Relaxed structures: P21/c MoO2(100) on Immm Li2PdO2(001)

2 cells of MoO2(100) on 5 of Li2PdO2(001), with [010] along [110]; the film is strained by +3.7% and −1.9% in the plane and −0.5% along its normal. The learned potential PET-MAD placed the film on the substrate, for up to three pairs of terminations. DFT then relaxed up to 6 Å on each side of the interface, with the rest of the substrate held and the rest of the film rigid, and the same atoms of each slab alone.

The interface (50 Li, 24 Mo, 98 O and 25 Pd atoms), relaxed in r2SCAN+rVV10:
197
Lattice="2.9884 3.7321 0 -8.9654 7.4641 0 0 0 50.4" pbc="T T F"
Li -1.5 1.86 7.296
Li 1.488 1.86 7.296
Li -4.489 5.592 7.296
Li -1.5 5.592 7.296
Li -4.489 9.324 7.296
O -1.496 3.725 7.427
O 1.492 3.725 7.427
O -7.473 7.457 7.427
O -4.485 7.457 7.427
O -1.496 7.457 7.427
Pd -2.989 3.728 8.78
Pd -0.001 3.728 8.78
Pd -5.977 7.46 8.78
Pd -2.989 7.46 8.78
Pd -5.977 11.192 8.78
O -1.495 3.729 10.181
O 1.493 3.729 10.181
O -7.472 7.461 10.181
O -4.484 7.461 10.181
O -1.495 7.461 10.181
Li -1.495 1.862 10.649
Li -4.484 5.595 10.649
Li -1.495 5.595 10.649
Li -7.472 9.327 10.649
Li -4.484 9.327 10.649
Li -2.986 3.729 11.532
Li 0.002 3.729 11.532
Li -5.975 7.461 11.532
Li -2.986 7.461 11.532
Li -5.975 11.193 11.532
O 0 1.863 11.986
O -5.977 5.595 11.986
O -2.988 5.595 11.986
O 0 5.595 11.986
O -5.977 9.327 11.986
Pd -1.494 1.866 13.368
Pd 1.494 1.866 13.368
Pd -4.483 5.598 13.368
Pd -1.494 5.598 13.368
Pd -4.483 9.33 13.368
O 0 1.866 14.755
O -5.977 5.598 14.755
O -2.988 5.598 14.755
O 0 5.598 14.755
O -5.977 9.33 14.755
Li 0 0 15.201
Li -2.988 3.732 15.201
Li 0 3.732 15.201
Li -5.977 7.464 15.201
Li -2.988 7.464 15.201
Li -1.494 1.866 16.114
Li 1.494 1.866 16.114
Li -4.483 5.598 16.114
Li -1.494 5.598 16.114
Li -4.483 9.33 16.114
O -4.483 3.732 16.56
O -1.494 3.732 16.56
O 1.494 3.732 16.56
O -7.471 7.464 16.56
O -4.483 7.464 16.56
Pd 0 0 17.947
Pd -2.988 3.732 17.947
Pd 0 3.732 17.947
Pd -5.977 7.464 17.947
Pd -2.988 7.464 17.947
O -4.483 3.732 19.334
O -1.494 3.732 19.334
O 1.494 3.732 19.334
O -7.471 7.464 19.334
O -4.483 7.464 19.334
Li -1.494 1.866 19.78
Li 1.494 1.866 19.78
Li -4.483 5.598 19.78
Li -1.494 5.598 19.78
Li -4.483 9.33 19.78
Li 0 0 20.694
Li -2.988 3.732 20.694
Li 0 3.732 20.694
Li -5.977 7.464 20.694
Li -2.988 7.464 20.694
O 0 1.866 21.14
O -5.977 5.598 21.14
O -2.988 5.598 21.14
O 0 5.598 21.14
O -5.977 9.33 21.14
Pd -1.494 1.866 22.527
Pd 1.494 1.866 22.527
Pd -4.483 5.598 22.527
Pd -1.494 5.598 22.527
Pd -4.483 9.33 22.527
O 0.018 1.83 23.922
O -5.998 5.637 23.92
O -3 5.611 23.888
O 0.017 5.584 23.892
O -5.974 9.346 23.939
Li -2.961 3.733 24.272
Li -0.005 3.713 24.308
Li -2.986 7.479 24.294
Li -5.964 7.489 24.412
Li 2.979 3.73 24.457
Li -4.478 5.591 25.236
Li -1.476 5.599 25.203
Li -1.499 1.867 25.283
Li 1.49 1.882 25.334
Li -4.472 9.344 25.294
O -1.419 3.759 25.545
O -1.54 7.457 25.542
O 1.584 3.705 25.845
O -4.558 7.441 25.766
O -7.469 7.524 25.953
Pd -2.961 3.724 26.875
Pd -2.942 7.397 27.022
Pd -0.057 3.719 27.072
Pd -0.021 0.116 27.337
Pd -5.918 7.533 27.276
O -1.374 7.36 28.184
O -1.629 3.825 28.362
Li -4.291 9.354 28.403
O 1.22 3.616 28.561
O -4.302 7.331 28.572
Li -4.49 5.431 28.715
Li -1.231 5.603 28.706
O -7.349 7.843 28.671
Li -1.33 2.046 28.936
Li -6.787 9.597 29.236
O 0.01 5.775 30.072
O -4.798 9.46 30.149
O -5.094 4.483 30.235
O -0.451 0.794 30.277
Mo 0.778 4.027 30.734
Mo -7.666 7.524 30.748
Mo -3.803 7.752 30.729
Mo -3.107 3.837 30.77
O 1.425 2.138 31.142
O -3.149 5.842 31.133
O -1.165 3.635 31.22
O -5.724 7.291 31.199
O -4.089 3.44 32.368
O 0.878 4.989 32.426
O -8.574 7.191 32.45
O -3.643 8.686 32.431
Mo 1.519 3.121 32.899
Mo -2.155 3.194 32.896
Mo -2.992 6.839 32.893
Mo -6.657 6.919 32.913
O -0.277 2.758 33.649
O -2.211 5.045 33.628
O -4.766 6.466 33.64
O -6.684 8.763 33.635
O -2.766 2.37 34.7
O 2.156 3.846 34.719
O -7.242 6.092 34.706
O -2.325 7.575 34.699
Mo -0.875 1.961 35.458
Mo -5.358 5.693 35.458
Mo -1.573 5.762 35.457
Mo -6.056 9.494 35.457
O 1.037 1.818 36.026
O -1.066 3.885 36.021
O -3.445 5.55 36.026
O -5.549 7.617 36.021
O 1.136 5.154 37.083
O -1.243 6.826 37.088
O -3.347 8.886 37.083
O -5.726 10.558 37.088
Mo -0.741 4.957 37.648
Mo -5.223 8.689 37.648
Mo 0.058 1.292 37.653
Mo -4.425 5.024 37.653
O -0.032 3.129 38.436
O -4.514 6.861 38.436
O -2.536 4.654 38.454
O -7.019 8.387 38.454
O 2.457 4.138 39.441
O -2.025 7.87 39.441
O -0.021 5.706 39.468
O -4.503 9.438 39.468
Mo -3.152 3.777 40.218
Mo 0.68 3.906 40.222
Mo -7.634 7.509 40.218
Mo -3.803 7.638 40.222
O 1.129 1.987 40.778
O -1.216 3.698 40.789
O -3.354 5.719 40.778
O -5.699 7.43 40.789
O 1.038 4.936 41.898
O -1.101 6.944 41.897
O -3.444 8.668 41.898
O -5.584 10.676 41.897
Mo 1.409 2.965 42.378
Mo -2.117 3.245 42.395
Mo -3.074 6.697 42.378
Mo -6.6 6.977 42.395
O -0.294 2.949 43.14
O -2.433 4.935 43.106
O -4.777 6.681 43.14
O -6.915 8.667 43.106

The strained slab of P21/c MoO2(100) alone (24 Mo and 48 O atoms), relaxed in r2SCAN+rVV10:
72
Lattice="2.9884 3.7321 0 -8.9654 7.4641 0 0 0 26.88" pbc="T T F"
O 2.508 4.068 6.876
O 0.139 5.789 6.906
O -1.974 7.8 6.876
O -4.344 9.521 6.906
Mo -3.099 3.732 7.631
Mo 0.834 3.991 7.646
Mo -7.582 7.463 7.631
Mo -3.648 7.723 7.647
O 1.214 2.043 8.104
O -1.143 3.744 8.104
O -3.269 5.775 8.104
O -5.626 7.477 8.104
O 1.079 4.992 9.239
O -1.041 7.03 9.23
O -3.403 8.724 9.24
O -5.523 10.762 9.229
Mo 1.553 3.081 9.786
Mo -2.093 3.2 9.789
Mo -2.93 6.812 9.786
Mo -6.576 6.932 9.789
O -2.225 5.021 10.532
O -6.707 8.753 10.531
O -0.238 2.833 10.554
O -4.721 6.564 10.554
O -2.713 2.34 11.56
O 2.239 3.85 11.58
O -7.196 6.072 11.56
O -2.243 7.582 11.58
Mo -0.828 1.965 12.345
Mo -5.311 5.697 12.345
Mo -1.526 5.765 12.345
Mo -6.009 9.497 12.345
O 1.085 1.821 12.913
O -1.019 3.888 12.908
O -3.398 5.553 12.913
O -5.501 7.62 12.908
O 1.183 5.157 13.97
O -1.196 6.829 13.975
O -3.3 8.889 13.97
O -5.679 10.562 13.975
Mo 0.105 1.295 14.54
Mo -4.377 5.027 14.54
Mo -0.693 4.96 14.536
Mo -5.176 8.692 14.536
O 0.015 3.132 15.324
O -2.489 4.658 15.341
O -4.467 6.865 15.324
O -6.971 8.39 15.341
O -0.484 0.409 16.329
O -4.966 4.141 16.329
O 0.026 5.709 16.355
O -4.456 9.441 16.355
Mo -3.104 3.78 17.105
Mo 0.727 3.909 17.11
Mo -7.587 7.512 17.105
Mo -3.756 7.641 17.11
O 1.176 1.991 17.665
O -1.169 3.701 17.676
O -3.306 5.723 17.665
O -5.651 7.434 17.676
O 1.086 4.939 18.785
O -1.054 6.947 18.785
O -3.397 8.671 18.785
O -5.537 10.68 18.785
Mo 1.456 2.968 19.265
Mo -2.07 3.248 19.282
Mo -3.027 6.7 19.265
Mo -6.552 6.98 19.282
O -0.247 2.952 20.027
O -2.386 4.939 19.993
O -4.729 6.684 20.027
O -6.868 8.671 19.993
